Relaxed surfaces of ScSbSe (P4/nmm)

Miller indices refer to the conventional cell with roughly a = 3.8 Å, c = 9.9 Å. A slab's termination, or an adsorbate's site, needn't be the most stable one. Unless it was free, the lattice is the bulk crystal's, which may come from another functional.

A (001) slab (4 Sb, 4 Sc and 4 Se atoms), relaxed in r2SCAN with the first 5 atoms held:
12
Lattice="3.8555 0 0 0 3.8555 0 0 0 31.64" pbc="T T F"
Sc 0.964 0.964 11.638
Sc 2.892 2.892 14.243
Se 0.964 0.964 14.359
Sb 2.892 2.892 17.281
Sb 0.964 0.964 18.431
Sb 2.892 2.892 7.329
Sb 0.964 0.964 8.607
Se 2.892 2.892 11.528
Se 2.892 2.892 21.217
Sc 0.964 0.964 21.491
Sc 2.892 2.892 23.84
Se 0.964 0.964 24.29

A (110) slab (10 Sb, 10 Sc and 10 Se atoms), relaxed in r2SCAN:
30
Lattice="5.4525 0 0 0 9.8307 0 0 0 25.805" pbc="T T F"
Sb 0 4.336 7.251
Sb 2.726 5.495 7.251
Se 2.726 1.328 7.416
Se 0 8.503 7.416
Sc 0 1.341 7.669
Sc 2.726 8.49 7.669
Sb 2.726 4.384 10.058
Sb 0 5.447 10.058
Sc 2.726 1.333 10.185
Se 0 1.424 10.24
Se 2.726 8.407 10.24
Sc 0 8.498 10.185
Sc 0 1.323 12.902
Se 2.726 1.425 12.902
Sb 0 4.361 12.902
Sb 2.726 5.47 12.902
Se 0 8.406 12.902
Sc 2.726 8.508 12.902
Sc 2.726 1.333 15.62
Se 0 1.424 15.565
Se 2.726 8.407 15.565
Sc 0 8.498 15.62
Sb 2.726 4.384 15.747
Sb 0 5.447 15.747
Sc 0 1.341 18.136
Sc 2.726 8.49 18.136
Se 2.726 1.328 18.389
Se 0 8.503 18.389
Sb 0 4.336 18.554
Sb 2.726 5.495 18.554

A (102) slab (20 Sb, 20 Sc and 20 Se atoms), relaxed in r2SCAN:
60
Lattice="7.711 0 0 0 12.4941 0 0 0 29.9768" pbc="T T F"
Sb 2.892 5.522 7.826
Sb 6.747 5.522 7.826
Sb 0.964 3.696 8.462
Sb 4.819 3.696 8.462
Se 0.964 8.484 8.905
Se 4.819 8.484 8.905
Se 2.892 11.845 9.097
Se 6.747 11.845 9.097
Sc 0.964 1.14 9.607
Sc 4.819 1.14 9.607
Sc 2.892 7.329 10.259
Sc 6.747 7.329 10.259
Sc 0.964 10.503 10.519
Sc 4.819 10.503 10.519
Sb 2.892 2.667 11.321
Sb 6.747 2.667 11.321
Se 0.964 6.039 11.823
Se 4.819 6.039 11.823
Se 2.892 9.411 12.097
Se 6.747 9.411 12.097
Sb 0.964 0.614 12.422
Sb 4.819 0.614 12.422
Sc 2.892 4.889 13.395
Sc 6.747 4.889 13.395
Sc 0.964 8.133 13.542
Sc 4.819 8.133 13.542
Sb 2.892 0.145 14.626
Sb 6.747 0.145 14.626
Se 0.964 3.668 14.865
Se 4.819 3.668 14.865
Se 2.892 7.043 15.111
Se 6.747 7.043 15.111
Sb 0.964 10.566 15.351
Sb 4.819 10.566 15.351
Sc 2.892 2.578 16.434
Sc 6.747 2.578 16.434
Sc 0.964 5.823 16.582
Sc 4.819 5.823 16.582
Sb 2.892 10.098 17.554
Sb 6.747 10.098 17.554
Se 0.964 1.301 17.88
Se 4.819 1.301 17.88
Se 2.892 4.672 18.153
Se 6.747 4.672 18.153
Sb 0.964 8.044 18.656
Sb 4.819 8.044 18.656
Sc 2.892 0.208 19.457
Sc 6.747 0.208 19.457
Sc 0.964 3.383 19.718
Sc 4.819 3.383 19.718
Sc 2.892 9.571 20.37
Sc 6.747 9.571 20.37
Se 0.964 11.36 20.88
Se 4.819 11.36 20.88
Se 2.892 2.228 21.072
Se 6.747 2.228 21.072
Sb 2.892 7.015 21.515
Sb 6.747 7.015 21.515
Sb 0.964 5.189 22.151
Sb 4.819 5.189 22.151

A (111) slab (20 Sb, 20 Sc and 20 Se atoms), relaxed in r2SCAN with the first 24 atoms held:
60
Lattice="10.5598 0 0 -2.8154 10.5353 0 0 0 28.0355" pbc="T T F"
Se 9.417 2.517 11.923
Sc 8.605 5.122 11.892
Se 8.009 7.784 11.923
Sc 7.198 10.389 11.892
Sb 2.281 0.61 12.704
Sb 0.873 5.877 12.704
Sb 2.648 3.53 13.012
Sb 1.24 8.797 13.012
Se 6.072 1.623 13.792
Sc 5.476 4.285 13.823
Se 4.664 6.89 13.792
Sc 4.068 9.553 13.823
Sc 8.605 2.3 14.52
Sc 7.198 7.567 14.52
Se 8.009 4.962 14.551
Se 6.602 10.23 14.551
Sb 0.873 3.055 15.331
Sb -0.534 8.323 15.331
Sb 2.648 0.708 15.639
Sb 1.24 5.975 15.639
Se 4.664 4.068 16.419
Se 3.256 9.336 16.419
Sc 5.476 1.463 16.45
Sc 4.068 6.731 16.45
Sb 3.638 1.001 7.366
Sb 4.196 3.796 7.432
Sb 2.706 9.398 7.378
Se 7.588 2.035 8.524
Se 6.113 7.281 8.515
Sc 6.762 4.603 8.763
Sc 5.328 9.925 8.755
Se 0.159 0.044 9.232
Se -1.24 5.321 9.231
Sc -0.577 2.677 9.423
Sc -2.014 7.927 9.413
Sb 1.012 8.672 9.613
Sb 2.388 3.56 9.662
Sb 4.028 1.053 10.272
Sb 2.611 6.372 10.448
Sc 6.853 1.83 11.199
Se 6.026 4.434 11.224
Sc 5.442 7.105 11.2
Se 4.619 9.704 11.221
Se 8.043 2.108 17.11
Se 6.654 7.406 17.085
Sc 7.273 4.714 17.225
Sc 5.831 10.007 17.173
Sb 0.893 0.406 17.998
Sb -0.426 5.044 18.068
Sb -0.171 8.733 18.523
Sc 4.049 3.872 18.911
Sc 2.791 9.164 18.929
Se 4.706 1.202 19.095
Se 3.403 6.516 19.129
Sb 1.176 2.97 19.348
Sc 7.166 1.845 19.489
Sc 6.02 7.121 19.537
Se 6.474 4.404 19.903
Se 5.227 9.817 19.882
Sb -1.511 6.858 20.08
